Relaxed structures: CuAu(101) on La-ended La2SiO5(010) (X1 oxyorthosilicate structure)

The metal film is strained to fit the substrate, and the learned potential PET-MAD placed it. DFT then relaxed the substrate's upper half and the film's two nearest planes, with the rest of the film rigid.

The interface (20 Au, 20 Cu, 16 La, 40 O and 8 Si atoms), relaxed in r2SCAN+rVV10:
104
Lattice="7.0313 0 0 2.9526 8.806 0 0 0 34.6974" pbc="T T F"
O 2.617 0.568 5.5
O 3.69 7.233 5.8
O 7.977 7.459 6.141
Si 4.414 8.622 6.276
O 2.102 5.086 6.354
La 6.723 4.484 6.644
Si 2.289 6.706 6.583
O 7.289 0.803 6.786
La 4.588 0.858 6.802
O 4.977 3.192 6.811
O 5.32 8.224 7.728
O 2.571 6.842 8.183
La 3.194 4.381 8.369
O 5.388 5.584 8.367
O 7.787 3.578 8.479
O 3.207 1.915 8.947
Si 5.433 7.104 8.93
La 0.941 1.282 8.968
O 5.58 0.983 9.232
O 6.78 7.083 9.864
O 4.339 7.59 10.015
Si 4.402 1.766 10.079
O 4.752 3.325 10.448
La 6.888 4.609 10.467
O 2.148 5.282 10.501
La 9.002 7.651 10.564
O 0.614 0.857 11.379
O 4.041 0.889 11.376
La 5.482 7.832 12.122
O 8.11 3.354 12.268
La 3.38 4.519 12.341
O 5.646 5.406 12.32
Si 0.895 1.774 12.667
O 3.282 6.985 12.791
O 7.823 7.585 12.96
O 2.144 1.168 13.526
O 6.71 1.801 13.778
Si 9.065 7.011 13.859
O 4.339 3.352 14.202
La 6.564 4.31 14.287
O 1.841 5.435 14.27
La 4.509 0.961 14.37
O 5.854 7.94 15.16
O 9.245 7.97 15.153
La 1.002 0.973 15.746
O 5.158 5.487 16.011
O 7.809 3.342 16.095
La 3.037 4.184 16.082
Si 5.519 7.019 16.442
O 3.268 1.727 16.461
O 5.815 1.246 16.885
O 4.318 7.822 17.283
O 6.689 6.822 17.581
Si 4.423 1.693 17.651
O 2.079 5.378 17.846
La 8.915 7.69 17.944
O 4.495 3.253 18.147
La 6.851 4.334 18.27
O 4.154 0.564 18.77
La 5.386 7.798 19.59
La 3.233 4.688 19.769
O 8.176 3.638 19.922
O 5.535 5.543 19.91
O 3.128 7.189 19.878
Cu 7.787 3.592 21.814
Cu 5.546 5.355 21.936
Cu 3.145 7.274 21.917
Cu 5.079 0.138 22.328
Au 0.498 1.015 22.433
Cu 2.934 1.844 22.389
Au 5.327 2.743 22.381
Au 7.897 6.283 22.47
Au 5.643 8.022 22.608
Au 3.099 4.516 22.712
Au 6.593 4.477 24.331
Au 9.213 8.011 24.547
Au 1.778 2.781 24.623
Au 4.386 6.263 24.561
Au 4.023 0.958 24.674
Cu 6.412 1.845 24.723
Cu 1.575 0.122 24.774
Cu 4.24 3.547 24.8
Cu 1.909 5.398 24.813
Cu 6.797 7.069 24.791
Cu 5.447 0.484 26.923
Au 0.82 1.364 26.923
Cu 3.225 2.245 26.923
Au 5.629 3.126 26.923
Cu 8.034 4.006 26.923
Au 3.408 4.887 26.923
Cu 5.812 5.767 26.923
Au 8.217 6.648 26.923
Cu 3.59 7.529 26.923
Au 5.995 8.409 26.923
Cu 2.207 0.859 29.139
Au 4.612 1.74 29.139
Cu 7.016 2.62 29.139
Au 2.39 3.501 29.139
Cu 4.794 4.382 29.139
Au 7.199 5.262 29.139
Cu 2.572 6.143 29.139
Au 4.977 7.023 29.139
Cu 7.381 7.904 29.139
Au 9.786 8.785 29.139

The strained film alone (20 Au and 20 Cu atoms), relaxed in r2SCAN+rVV10:
40
Lattice="7.0313 0 0 2.9526 8.806 0 0 0 34.6974" pbc="T T F"
Cu 5.176 0.155 22.431
Au 0.554 1.053 22.375
Cu 2.954 1.914 22.431
Au 5.36 2.804 22.384
Cu 7.755 3.691 22.425
Au 3.141 4.564 22.371
Cu 5.558 5.429 22.429
Au 7.955 6.331 22.374
Cu 3.315 7.219 22.432
Au 5.726 8.087 22.368
Cu 1.751 0.258 24.649
Cu 6.921 7.306 24.648
Au 4.156 1.147 24.692
Cu 6.559 2.02 24.655
Au 1.934 2.907 24.699
Cu 4.334 3.783 24.653
Au 6.742 4.667 24.694
Cu 2.113 5.543 24.651
Au 4.518 6.426 24.69
Au 9.331 8.192 24.694
Cu 5.447 0.484 26.923
Au 0.82 1.364 26.923
Cu 3.225 2.245 26.923
Au 5.629 3.126 26.923
Cu 8.034 4.006 26.923
Au 3.408 4.887 26.923
Cu 5.812 5.767 26.923
Au 8.217 6.648 26.923
Cu 3.59 7.529 26.923
Au 5.995 8.409 26.923
Cu 2.207 0.859 29.139
Au 4.612 1.74 29.139
Cu 7.016 2.62 29.139
Au 2.39 3.501 29.139
Cu 4.794 4.382 29.139
Au 7.199 5.262 29.139
Cu 2.572 6.143 29.139
Au 4.977 7.023 29.139
Cu 7.381 7.904 29.139
Au 9.786 8.785 29.139

The substrate's slab alone (16 La, 40 O and 8 Si atoms), relaxed in r2SCAN+rVV10:
64
Lattice="7.0313 0 0 2.9526 8.806 0 0 0 34.6974" pbc="T T F"
O 2.617 0.568 5.5
O 3.69 7.233 5.8
O 7.977 7.459 6.141
Si 4.414 8.622 6.276
O 2.102 5.086 6.354
La 6.723 4.484 6.644
Si 2.289 6.706 6.583
O 7.289 0.803 6.786
La 4.588 0.858 6.802
O 4.977 3.192 6.811
O 5.32 8.224 7.728
O 2.571 6.842 8.183
La 3.194 4.381 8.369
O 5.388 5.584 8.367
O 7.787 3.578 8.479
O 3.207 1.915 8.947
Si 5.433 7.104 8.93
La 0.941 1.282 8.968
O 5.58 0.983 9.232
O 6.78 7.083 9.864
O 4.339 7.59 10.015
Si 4.402 1.766 10.079
O 4.752 3.325 10.448
La 6.888 4.609 10.467
O 2.148 5.282 10.501
La 9.002 7.651 10.564
O 0.614 0.857 11.379
O 4.041 0.889 11.376
La 5.482 7.832 12.122
O 8.11 3.354 12.268
La 3.38 4.519 12.341
O 5.646 5.406 12.32
Si 0.895 1.774 12.667
O 3.283 6.984 12.775
O 7.831 7.571 12.915
O 2.147 1.179 13.518
O 6.706 1.792 13.766
Si 9.061 7.005 13.836
O 4.338 3.321 14.171
La 4.503 0.957 14.342
La 6.569 4.299 14.269
O 1.845 5.434 14.259
O 5.835 7.912 15.052
O 9.223 7.978 15.123
La 0.997 0.975 15.729
O 5.125 5.47 15.907
O 7.824 3.319 16.047
La 3.049 4.144 16.075
Si 5.516 6.99 16.335
O 3.269 1.675 16.451
O 5.813 1.266 16.901
O 4.33 7.792 17.196
O 6.694 6.799 17.457
Si 4.403 1.666 17.665
O 2.128 5.362 17.801
La 8.902 7.662 17.831
O 4.443 3.22 18.178
La 6.877 4.27 18.257
O 4.141 0.523 18.777
La 5.298 7.689 19.444
O 5.494 5.557 19.737
O 3.088 7.181 19.732
O 1.265 3.602 19.756
La 3.172 4.736 19.772

The strained film alone (20 Au and 20 Cu atoms), relaxed in r2SCAN+rVV10:
40
Lattice="7.0313 0 0 2.9526 8.806 0 0 0 34.6974" pbc="T T F"
Au 0.972 0.426 21.611
Au 5.782 2.188 21.611
Au 3.56 3.949 21.611
Au 8.369 5.71 21.611
Au 6.147 7.471 21.611
Cu 3.373 1.297 21.701
Cu 1.151 3.058 21.701
Cu 5.961 4.82 21.701
Cu 3.739 6.581 21.701
Cu 8.548 8.342 21.701
Cu 7.016 1.458 23.887
Cu 4.794 3.219 23.887
Cu 2.572 4.98 23.887
Cu 7.381 6.742 23.887
Cu 5.159 8.503 23.887
Au 4.611 0.576 23.959
Au 2.389 2.337 23.959
Au 7.198 4.098 23.959
Au 4.976 5.859 23.96
Au 2.754 7.621 23.959
Au 1.168 0.661 26.178
Cu 3.572 1.542 26.178
Au 5.977 2.422 26.178
Cu 1.35 3.303 26.178
Au 3.755 4.183 26.178
Cu 6.16 5.064 26.178
Au 8.565 5.945 26.178
Cu 3.938 6.825 26.178
Au 6.342 7.706 26.178
Cu 8.747 8.586 26.178
Cu 2.555 0.156 28.394
Au 4.959 1.036 28.394
Cu 7.364 1.917 28.394
Au 2.737 2.798 28.394
Cu 5.142 3.678 28.394
Au 7.547 4.559 28.394
Cu 2.92 5.439 28.394
Au 5.325 6.32 28.394
Cu 7.729 7.201 28.394
Au 3.103 8.081 28.394
